Relaxed crystal structures

LaCu2O4 (C2/c), relaxed in HSE06:
{"group": "C2/c", "cell": {"a": 8.148, "b": 9.709, "c": 5.833, "beta": 133.26}, "sites": [["La", "4e", 0, 0.3756, 0.25], ["Cu", "4a", 0, 0, 0], ["Cu", "4c", 0.25, 0.25, 0], ["O", "8f", 0.1536, 0.1774, 0.1803], ["O", "8f", 0.2258, 0.4218, 0.1068]]}

La7LuCu16O32 (C2), relaxed in HSE06:
{"group": "C2", "cell": {"a": 18.114, "b": 9.685, "c": 8.437, "beta": 116.57}, "sites": [["La", "2a", 0, 0, 0], ["La", "4c", 0.1239, 0.2511, 0.8711], ["La", "4c", 0.1248, 0.7479, 0.3748], ["La", "4c", 0.2497, 0.501, 0.2493], ["Lu", "2b", 0, 0.4989, 0.5], ["Cu", "4c", 0.0611, 0.1254, 0.437], ["Cu", "4c", 0.061, 0.6236, 0.9289], ["Cu", "4c", 0.0621, 0.3757, 0.1909], ["Cu", "4c", 0.062, 0.873, 0.6836], ["Cu", "4c", 0.1825, 0.377, 0.5594], ["Cu", "4c", 0.1854, 0.6247, 0.8094], ["Cu", "4c", 0.1869, 0.126, 0.3114], ["Cu", "4c", 0.1874, 0.8746, 0.0622], ["O", "4c", 0.0233, 0.2029, 0.2016], ["O", "4c", 0.0229, 0.6988, 0.6913], ["O", "4c", 0.028, 0.4499, 0.796], ["O", "4c", 0.0318, 0.9449, 0.3177], ["O", "4c", 0.0875, 0.3067, 0.5526], ["O", "4c", 0.093, 0.8007, 0.0546], ["O", "4c", 0.0993, 0.5468, 0.1673], ["O", "4c", 0.101, 0.0467, 0.6732], ["O", "4c", 0.1389, 0.5458, 0.5711], ["O", "4c", 0.1483, 0.0465, 0.0766], ["O", "4c", 0.1544, 0.3032, 0.1874], ["O", "4c", 0.157, 0.803, 0.6899], ["O", "4c", 0.2183, 0.4477, 0.9313], ["O", "4c", 0.2234, 0.2051, 0.5473], ["O", "4c", 0.2229, 0.9501, 0.4353], ["O", "4c", 0.2266, 0.703, 0.047]]}

La7Cu16FeO32 (C2), relaxed in HSE06:
{"group": "C2", "cell": {"a": 17.925, "b": 9.729, "c": 8.414, "beta": 116.55}, "sites": [["La", "2a", 0, 0, 0], ["La", "4c", 0.122, 0.7454, 0.3781], ["La", "4c", 0.1249, 0.2518, 0.873], ["La", "4c", 0.2488, 0.5029, 0.2497], ["Cu", "4c", 0.06, 0.1246, 0.4352], ["Cu", "4c", 0.0607, 0.3773, 0.194], ["Cu", "4c", 0.0606, 0.6254, 0.9283], ["Cu", "4c", 0.0635, 0.8767, 0.6878], ["Cu", "4c", 0.1776, 0.3789, 0.5573], ["Cu", "4c", 0.1802, 0.6235, 0.8055], ["Cu", "4c", 0.1874, 0.1294, 0.3115], ["Cu", "4c", 0.1879, 0.8751, 0.0655], ["Fe", "2b", 0, 0.4661, 0.5], ["O", "4c", 0.0219, 0.2044, 0.2011], ["O", "4c", 0.0253, 0.7077, 0.7014], ["O", "4c", 0.0267, 0.4536, 0.7776], ["O", "4c", 0.0322, 0.9467, 0.3169], ["O", "4c", 0.082, 0.3048, 0.5477], ["O", "4c", 0.0938, 0.8009, 0.0624], ["O", "4c", 0.0966, 0.547, 0.1648], ["O", "4c", 0.1024, 0.0495, 0.6731], ["O", "4c", 0.1246, 0.5399, 0.5672], ["O", "4c", 0.1488, 0.0472, 0.0784], ["O", "4c", 0.1524, 0.3049, 0.1842], ["O", "4c", 0.1585, 0.8035, 0.6905], ["O", "4c", 0.217, 0.4482, 0.9293], ["O", "4c", 0.2223, 0.2099, 0.5465], ["O", "4c", 0.2256, 0.7033, 0.0458], ["O", "4c", 0.2288, 0.9576, 0.4391]]}

La7Cu16ZnO32 (P1), relaxed in HSE06:
{"group": "P1", "cell": {"a": 8.399, "b": 10.248, "c": 9.689, "alpha": 62.11, "beta": 89.92, "gamma": 66.9}, "sites": [["Zn", "1a", 0.6932, 0.3664, 0.9819], ["La", "1a", 0.0624, 0.1243, 0.3094], ["La", "1a", 0.9375, 0.8683, 0.6907], ["La", "1a", 0.3194, 0.6263, 0.0558], ["La", "1a", 0.187, 0.3755, 0.4392], ["La", "1a", 0.5696, 0.1317, 0.8191], ["La", "1a", 0.4404, 0.8761, 0.185], ["La", "1a", 0.8084, 0.6159, 0.5736], ["Cu", "1a", -0.0036, 0.0098, -0.0011], ["Cu", "1a", 0.1185, 0.2516, 0.8746], ["Cu", "1a", 0.1244, 0.749, 0.3756], ["Cu", "1a", 0.7481, 0.0054, 0.2516], ["Cu", "1a", 0.259, 0.4967, 0.7501], ["Cu", "1a", 0.3758, 0.7457, 0.6279], ["Cu", "1a", 0.3867, 0.25, 0.1238], ["Cu", "1a", -0.003, 0.4942, 0.0005], ["Cu", "1a", 0.4979, -0.0011, 0.5025], ["Cu", "1a", 0.625, 0.2513, 0.3747], ["Cu", "1a", 0.6275, 0.7479, 0.874], ["Cu", "1a", 0.2505, 0.0027, 0.7499], ["Cu", "1a", 0.7541, 0.499, 0.2454], ["Cu", "1a", 0.8813, 0.7477, 0.1251], ["Cu", "1a", 0.8718, 0.2488, 0.6236], ["Cu", "1a", 0.5007, 0.5031, 0.4908], ["O", "1a", 0.64, 0.5531, 0.037], ["O", "1a", 0.1224, 0.9364, 0.2098], ["O", "1a", 0.733, 0.1976, 0.2324], ["O", "1a", -0.0222, 0.3159, 0.0147], ["O", "1a", 0.6089, 0.6747, 0.7398], ["O", "1a", 0.1368, 0.8284, 0.5083], ["O", "1a", 0.0216, 0.5685, 0.7937], ["O", "1a", 0.7342, 0.9211, 0.4624], ["O", "1a", 0.8808, 0.0595, 0.7926], ["O", "1a", 0.4007, 0.4277, 0.9575], ["O", "1a", 1.0049, 0.6778, 0.9821], ["O", "1a", 0.2507, 0.8163, 0.769], ["O", "1a", 0.8483, 0.1714, 0.4878], ["O", "1a", 0.403, 0.3281, 0.2599], ["O", "1a", 0.2592, 0.0821, 0.5377], ["O", "1a", 0.9924, 0.4149, 0.213], ["O", "1a", 0.1254, 0.5632, 0.5418], ["O", "1a", 0.6182, 0.9398, 0.7105], ["O", "1a", 0.2523, 0.1882, 0.7313], ["O", "1a", 0.5146, 0.3087, 0.5155], ["O", "1a", 0.1169, 0.6679, 0.2433], ["O", "1a", 0.6451, 0.824, 0.0102], ["O", "1a", 0.5174, 0.5813, 0.2805], ["O", "1a", 0.2364, 0.9242, 0.9606], ["O", "1a", 0.3773, 0.0682, 0.2891], ["O", "1a", 0.8702, 0.4354, 0.4579], ["O", "1a", 0.4919, 0.6903, 0.4737], ["O", "1a", 0.7581, 0.8187, 0.2667], ["O", "1a", 0.3553, 0.1772, 0.9924], ["O", "1a", 0.8916, 0.3228, 0.7549], ["O", "1a", 0.7617, 0.1019, 0.0399], ["O", "1a", 0.4838, 0.4246, 0.6976]]}

La7Cu16ZrO32 (P1), relaxed in r2SCANh:
{"group": "P1", "cell": {"a": 8.345, "b": 10.234, "c": 9.702, "alpha": 62, "beta": 90.35, "gamma": 66.95}, "sites": [["Zr", "1a", 0.6828, 0.3758, 0.936], ["La", "1a", 0.0574, 0.1281, 0.3103], ["La", "1a", 0.9401, 0.8737, 0.6867], ["La", "1a", 0.3185, 0.6233, 0.0648], ["La", "1a", 0.1903, 0.3749, 0.4389], ["La", "1a", 0.5594, 0.1249, 0.813], ["La", "1a", 0.4376, 0.8742, 0.1874], ["La", "1a", 0.8118, 0.6275, 0.5617], ["Cu", "1a", -0.0037, 0.0059, -0.0036], ["Cu", "1a", 0.1107, 0.2551, 0.8748], ["Cu", "1a", 0.1272, 0.7497, 0.3763], ["Cu", "1a", 0.7453, 0.0178, 0.237], ["Cu", "1a", 0.2675, 0.494, 0.7583], ["Cu", "1a", 0.3798, 0.7479, 0.6248], ["Cu", "1a", 0.3777, 0.2524, 0.1248], ["Cu", "1a", -0.0056, 0.499, -0.0005], ["Cu", "1a", 0.4985, 0.0015, 0.4965], ["Cu", "1a", 0.6222, 0.254, 0.3746], ["Cu", "1a", 0.6321, 0.7312, 0.8789], ["Cu", "1a", 0.2489, 0.0002, 0.7505], ["Cu", "1a", 0.75, 0.4959, 0.25], ["Cu", "1a", 0.8765, 0.7485, 0.123], ["Cu", "1a", 0.8662, 0.2526, 0.6268], ["Cu", "1a", 0.5093, 0.4983, 0.5045], ["O", "1a", 0.6425, 0.5373, 0.0419], ["O", "1a", 0.1137, 0.9409, 0.2062], ["O", "1a", 0.7318, 0.2129, 0.208], ["O", "1a", -0.0311, 0.3226, 0.011], ["O", "1a", 0.6217, 0.6353, 0.761], ["O", "1a", 0.1402, 0.8311, 0.5065], ["O", "1a", 0.0251, 0.57, 0.7935], ["O", "1a", 0.7338, 0.9346, 0.4495], ["O", "1a", 0.8776, 0.0598, 0.7924], ["O", "1a", 0.4023, 0.4287, 0.9638], ["O", "1a", 1.0004, 0.6824, 0.9808], ["O", "1a", 0.2627, 0.8084, 0.7724], ["O", "1a", 0.8607, 0.173, 0.4919], ["O", "1a", 0.3874, 0.3299, 0.2583], ["O", "1a", 0.2653, 0.0776, 0.5404], ["O", "1a", 0.9854, 0.4216, 0.2112], ["O", "1a", 0.142, 0.5588, 0.5482], ["O", "1a", 0.6258, 0.9192, 0.7096], ["O", "1a", 0.2347, 0.1917, 0.7305], ["O", "1a", 0.5076, 0.2982, 0.5316], ["O", "1a", 0.1099, 0.6711, 0.244], ["O", "1a", 0.6417, 0.8177, 0.0068], ["O", "1a", 0.5137, 0.5823, 0.2794], ["O", "1a", 0.2324, 0.9225, 0.9604], ["O", "1a", 0.3713, 0.0704, 0.2877], ["O", "1a", 0.8661, 0.44, 0.4608], ["O", "1a", 0.4986, 0.7029, 0.4736], ["O", "1a", 0.7536, 0.8279, 0.2568], ["O", "1a", 0.3494, 0.1806, 0.989], ["O", "1a", 0.8704, 0.3318, 0.764], ["O", "1a", 0.757, 0.1119, 0.0238], ["O", "1a", 0.5122, 0.4132, 0.7347]]}

La7Cu16FeO32 (C2), relaxed in r2SCANh:
{"group": "C2", "cell": {"a": 17.928, "b": 9.724, "c": 8.363, "beta": 116.53}, "sites": [["La", "2a", 0, 0, 0], ["La", "4c", 0.1226, 0.745, 0.378], ["La", "4c", 0.1245, 0.2523, 0.8721], ["La", "4c", 0.249, 0.503, 0.2496], ["Cu", "4c", 0.0599, 0.1248, 0.4353], ["Cu", "4c", 0.0609, 0.3774, 0.1941], ["Cu", "4c", 0.0606, 0.6251, 0.9268], ["Cu", "4c", 0.0632, 0.8763, 0.6868], ["Cu", "4c", 0.1774, 0.379, 0.5573], ["Cu", "4c", 0.1804, 0.6238, 0.8057], ["Cu", "4c", 0.1875, 0.1292, 0.3114], ["Cu", "4c", 0.1879, 0.8752, 0.065], ["Fe", "2b", 0, 0.4692, 0.5], ["O", "4c", 0.0221, 0.2042, 0.2014], ["O", "4c", 0.0249, 0.7065, 0.6994], ["O", "4c", 0.0264, 0.4548, 0.7777], ["O", "4c", 0.0328, 0.9468, 0.319], ["O", "4c", 0.0813, 0.3049, 0.5454], ["O", "4c", 0.0934, 0.7998, 0.0594], ["O", "4c", 0.0967, 0.5468, 0.163], ["O", "4c", 0.1021, 0.0496, 0.6727], ["O", "4c", 0.1244, 0.5401, 0.5683], ["O", "4c", 0.1487, 0.0473, 0.0786], ["O", "4c", 0.1529, 0.3041, 0.1861], ["O", "4c", 0.1586, 0.803, 0.692], ["O", "4c", 0.2168, 0.4492, 0.9276], ["O", "4c", 0.2222, 0.2097, 0.546], ["O", "4c", 0.226, 0.7035, 0.0452], ["O", "4c", 0.2284, 0.9578, 0.4369]]}

La7Cu16NiO32 (P1), relaxed in r2SCANh:
{"group": "P1", "cell": {"a": 8.351, "b": 10.236, "c": 9.688, "alpha": 62.13, "beta": 90, "gamma": 66.87}, "sites": [["Ni", "1a", 0.68, 0.3582, 0.9935], ["La", "1a", 0.0618, 0.1234, 0.3133], ["La", "1a", 0.9363, 0.8732, 0.6888], ["La", "1a", 0.3203, 0.6225, 0.0582], ["La", "1a", 0.1852, 0.379, 0.4343], ["La", "1a", 0.5668, 0.1351, 0.8163], ["La", "1a", 0.4403, 0.8728, 0.1873], ["La", "1a", 0.8087, 0.6218, 0.5699], ["Cu", "1a", -0.0065, 0.009, 0.0008], ["Cu", "1a", 0.1187, 0.2516, 0.875], ["Cu", "1a", 0.1244, 0.7495, 0.3758], ["Cu", "1a", 0.7474, 0.0102, 0.2469], ["Cu", "1a", 0.2635, 0.4993, 0.7495], ["Cu", "1a", 0.379, 0.7469, 0.6271], ["Cu", "1a", 0.3766, 0.2521, 0.1234], ["Cu", "1a", -0.0006, 0.4948, -0.0021], ["Cu", "1a", 0.4989, 0.002, 0.5018], ["Cu", "1a", 0.6229, 0.2528, 0.377], ["Cu", "1a", 0.6277, 0.7465, 0.8738], ["Cu", "1a", 0.2484, 0.002, 0.7534], ["Cu", "1a", 0.7517, 0.4959, 0.2459], ["Cu", "1a", 0.877, 0.7489, 0.1244], ["Cu", "1a", 0.8814, 0.2463, 0.6268], ["Cu", "1a", 0.5005, 0.5023, 0.4957], ["O", "1a", 0.6419, 0.5478, 0.0354], ["O", "1a", 0.1177, 0.9383, 0.2091], ["O", "1a", 0.7397, 0.1993, 0.2275], ["O", "1a", -0.0063, 0.3108, 0.0112], ["O", "1a", 0.6114, 0.6769, 0.7368], ["O", "1a", 0.1406, 0.827, 0.5098], ["O", "1a", 0.0281, 0.5698, 0.7928], ["O", "1a", 0.735, 0.9256, 0.4596], ["O", "1a", 0.882, 0.0607, 0.7951], ["O", "1a", 0.4049, 0.4232, 0.9592], ["O", "1a", 0.9992, 0.6802, 0.9815], ["O", "1a", 0.2563, 0.8148, 0.7697], ["O", "1a", 0.86, 0.1687, 0.4956], ["O", "1a", 0.3891, 0.3318, 0.2544], ["O", "1a", 0.2627, 0.083, 0.5419], ["O", "1a", 0.9876, 0.4158, 0.2094], ["O", "1a", 0.131, 0.562, 0.5438], ["O", "1a", 0.617, 0.9412, 0.7109], ["O", "1a", 0.2371, 0.1934, 0.7357], ["O", "1a", 0.5031, 0.3121, 0.5229], ["O", "1a", 0.1121, 0.671, 0.2416], ["O", "1a", 0.6414, 0.823, 0.0107], ["O", "1a", 0.5156, 0.5779, 0.2829], ["O", "1a", 0.2321, 0.9224, 0.963], ["O", "1a", 0.3772, 0.0666, 0.2912], ["O", "1a", 0.868, 0.4373, 0.4573], ["O", "1a", 0.4937, 0.6919, 0.4736], ["O", "1a", 0.7561, 0.8214, 0.2643], ["O", "1a", 0.3438, 0.1783, 0.9891], ["O", "1a", 0.9017, 0.3223, 0.7605], ["O", "1a", 0.7565, 0.1081, 0.0338], ["O", "1a", 0.4914, 0.4278, 0.7039]]}

La7YCu16O32 (C2), relaxed in HSE06:
{"group": "C2", "cell": {"a": 18.14, "b": 9.691, "c": 8.451, "beta": 116.65}, "sites": [["La", "2a", 0, 0, 0], ["La", "4c", 0.124, 0.2506, 0.8718], ["La", "4c", 0.1249, 0.748, 0.3747], ["La", "4c", 0.2497, 0.5007, 0.2494], ["Y", "2b", 0, 0.4993, 0.5], ["Cu", "4c", 0.0614, 0.1251, 0.4371], ["Cu", "4c", 0.0613, 0.6237, 0.9304], ["Cu", "4c", 0.0622, 0.3753, 0.1901], ["Cu", "4c", 0.0621, 0.8731, 0.6843], ["Cu", "4c", 0.1835, 0.3764, 0.56], ["Cu", "4c", 0.1859, 0.6246, 0.81], ["Cu", "4c", 0.187, 0.1255, 0.3116], ["Cu", "4c", 0.1874, 0.8745, 0.0622], ["O", "4c", 0.0234, 0.2027, 0.2017], ["O", "4c", 0.023, 0.6993, 0.693], ["O", "4c", 0.0285, 0.4492, 0.7998], ["O", "4c", 0.0315, 0.9453, 0.3173], ["O", "4c", 0.0888, 0.3058, 0.5539], ["O", "4c", 0.0932, 0.8008, 0.0555], ["O", "4c", 0.0997, 0.5466, 0.1684], ["O", "4c", 0.1011, 0.0465, 0.6732], ["O", "4c", 0.1409, 0.5459, 0.5721], ["O", "4c", 0.1484, 0.0464, 0.0768], ["O", "4c", 0.1546, 0.3028, 0.1878], ["O", "4c", 0.1567, 0.8027, 0.6899], ["O", "4c", 0.2185, 0.4475, 0.9319], ["O", "4c", 0.2222, 0.9493, 0.4352], ["O", "4c", 0.224, 0.2045, 0.5474], ["O", "4c", 0.2266, 0.7029, 0.0472]]}

La7Cu16ScO32 (C2), relaxed in HSE06:
{"group": "C2", "cell": {"a": 18.519, "b": 9.69, "c": 8.054, "beta": 114.58}, "sites": [["La", "2a", 0, 0, 0], ["La", "4c", 0.1235, 0.2517, 0.8767], ["La", "4c", 0.1225, 0.7447, 0.3769], ["La", "4c", 0.2496, 0.4998, 0.2505], ["Cu", "4c", 0.0597, 0.3761, 0.2014], ["Cu", "4c", 0.0614, 0.8728, 0.6866], ["Cu", "4c", 0.062, 0.1244, 0.4433], ["Cu", "4c", 0.0619, 0.6231, 0.9294], ["Cu", "4c", 0.1834, 0.6227, 0.8065], ["Cu", "4c", 0.1843, 0.3746, 0.5618], ["Cu", "4c", 0.187, 0.1245, 0.3139], ["Cu", "4c", 0.1875, 0.8732, 0.0639], ["Sc", "2b", 0, 0.4871, 0.5], ["O", "4c", 0.0165, 0.3062, 0.3498], ["O", "4c", 0.017, 0.802, 0.8315], ["O", "4c", 0.0305, 0.5414, 0.2671], ["O", "4c", 0.0368, 0.0478, 0.739], ["O", "4c", 0.0843, 0.6986, 0.6335], ["O", "4c", 0.0867, 0.2049, 0.1447], ["O", "4c", 0.1034, 0.449, 0.0531], ["O", "4c", 0.1076, 0.9448, 0.545], ["O", "4c", 0.1299, 0.4496, 0.6866], ["O", "4c", 0.142, 0.9471, 0.2053], ["O", "4c", 0.1592, 0.7013, 0.1127], ["O", "4c", 0.161, 0.2025, 0.6199], ["O", "4c", 0.2129, 0.5458, 0.5132], ["O", "4c", 0.2172, 0.0444, 0.0182], ["O", "4c", 0.2328, 0.3012, 0.425], ["O", "4c", 0.2325, 0.8, 0.9194]]}

La7Cu16InO32 (C2), relaxed in HSE06:
{"group": "C2", "cell": {"a": 18.535, "b": 9.7, "c": 8.079, "beta": 114.63}, "sites": [["La", "2a", 0, 0, 0], ["La", "4c", 0.1232, 0.7458, 0.3772], ["La", "4c", 0.1235, 0.2515, 0.8758], ["La", "4c", 0.2495, 0.5002, 0.2497], ["Cu", "4c", 0.0603, 0.3754, 0.1983], ["Cu", "4c", 0.0625, 0.1239, 0.4428], ["Cu", "4c", 0.0619, 0.6237, 0.9302], ["Cu", "4c", 0.0615, 0.8734, 0.6872], ["Cu", "4c", 0.1841, 0.6236, 0.8076], ["Cu", "4c", 0.1848, 0.3751, 0.5614], ["Cu", "4c", 0.1871, 0.1247, 0.3135], ["Cu", "4c", 0.1875, 0.8737, 0.064], ["In", "2b", 0, 0.4923, 0.5], ["O", "4c", 0.0175, 0.3034, 0.3446], ["O", "4c", 0.0168, 0.802, 0.8309], ["O", "4c", 0.0315, 0.5415, 0.2632], ["O", "4c", 0.0364, 0.0473, 0.7391], ["O", "4c", 0.0852, 0.6999, 0.6346], ["O", "4c", 0.0873, 0.2048, 0.1415], ["O", "4c", 0.1039, 0.4494, 0.0514], ["O", "4c", 0.1078, 0.9451, 0.5462], ["O", "4c", 0.1326, 0.4502, 0.6905], ["O", "4c", 0.1421, 0.9474, 0.2056], ["O", "4c", 0.1592, 0.7021, 0.113], ["O", "4c", 0.1613, 0.2031, 0.6195], ["O", "4c", 0.2131, 0.5462, 0.5123], ["O", "4c", 0.2166, 0.0451, 0.0172], ["O", "4c", 0.2325, 0.3017, 0.4236], ["O", "4c", 0.2325, 0.8007, 0.9202]]}

La7Cu16CoO32 (P1), relaxed in HSE06:
{"group": "P1", "cell": {"a": 8.446, "b": 10.188, "c": 9.736, "alpha": 61.41, "beta": 90.02, "gamma": 66.73}, "sites": [["Co", "1a", 0.6793, 0.3751, 0.9765], ["La", "1a", 0.0606, 0.1262, 0.3109], ["La", "1a", 0.9382, 0.8724, 0.6868], ["La", "1a", 0.313, 0.6256, 0.0621], ["La", "1a", 0.1873, 0.3749, 0.4388], ["La", "1a", 0.5666, 0.1309, 0.8157], ["La", "1a", 0.4379, 0.8773, 0.1845], ["La", "1a", 0.8096, 0.6165, 0.5737], ["Cu", "1a", -0.008, 0.0198, -0.006], ["Cu", "1a", 0.1209, 0.2525, 0.8747], ["Cu", "1a", 0.121, 0.7515, 0.375], ["Cu", "1a", 0.7443, 0.0219, 0.2373], ["Cu", "1a", 0.258, 0.4969, 0.7513], ["Cu", "1a", 0.3821, 0.7337, 0.6358], ["Cu", "1a", 0.3821, 0.2532, 0.1226], ["Cu", "1a", -0.0035, 0.4958, 0.0007], ["Cu", "1a", 0.4996, -0.0013, 0.4968], ["Cu", "1a", 0.6217, 0.2549, 0.3758], ["Cu", "1a", 0.6313, 0.7268, 0.8829], ["Cu", "1a", 0.2545, -0.0014, 0.7517], ["Cu", "1a", 0.753, 0.4939, 0.2542], ["Cu", "1a", 0.8762, 0.7504, 0.1202], ["Cu", "1a", 0.8773, 0.2472, 0.6257], ["Cu", "1a", 0.499, 0.502, 0.4975], ["O", "1a", 0.6409, 0.5345, 0.0528], ["O", "1a", 0.1161, 0.942, 0.2067], ["O", "1a", 0.7363, 0.2093, 0.2218], ["O", "1a", -0.0232, 0.3179, 0.0141], ["O", "1a", 0.6199, 0.6197, 0.777], ["O", "1a", 0.1422, 0.8257, 0.5098], ["O", "1a", 0.0233, 0.5686, 0.7946], ["O", "1a", 0.7342, 0.9281, 0.4511], ["O", "1a", 0.8773, 0.0585, 0.7952], ["O", "1a", 0.4078, 0.4293, 0.9578], ["O", "1a", 1.0039, 0.681, 0.9805], ["O", "1a", 0.2582, 0.8088, 0.7735], ["O", "1a", 0.8597, 0.1702, 0.4924], ["O", "1a", 0.3879, 0.3313, 0.2564], ["O", "1a", 0.2674, 0.0765, 0.5408], ["O", "1a", 0.9863, 0.4199, 0.2119], ["O", "1a", 0.1229, 0.5635, 0.5431], ["O", "1a", 0.6287, 0.9136, 0.7102], ["O", "1a", 0.2547, 0.1857, 0.7322], ["O", "1a", 0.5031, 0.3103, 0.5244], ["O", "1a", 0.1083, 0.6736, 0.242], ["O", "1a", 0.6418, 0.8167, 0.0067], ["O", "1a", 0.5156, 0.579, 0.2861], ["O", "1a", 0.2327, 0.9248, 0.9608], ["O", "1a", 0.3724, 0.0694, 0.2867], ["O", "1a", 0.8711, 0.4394, 0.4591], ["O", "1a", 0.4975, 0.6914, 0.4769], ["O", "1a", 0.7461, 0.8379, 0.2459], ["O", "1a", 0.3572, 0.1803, 0.9888], ["O", "1a", 0.8959, 0.3221, 0.7557], ["O", "1a", 0.7521, 0.1389, 0.0215], ["O", "1a", 0.4834, 0.4261, 0.7036]]}
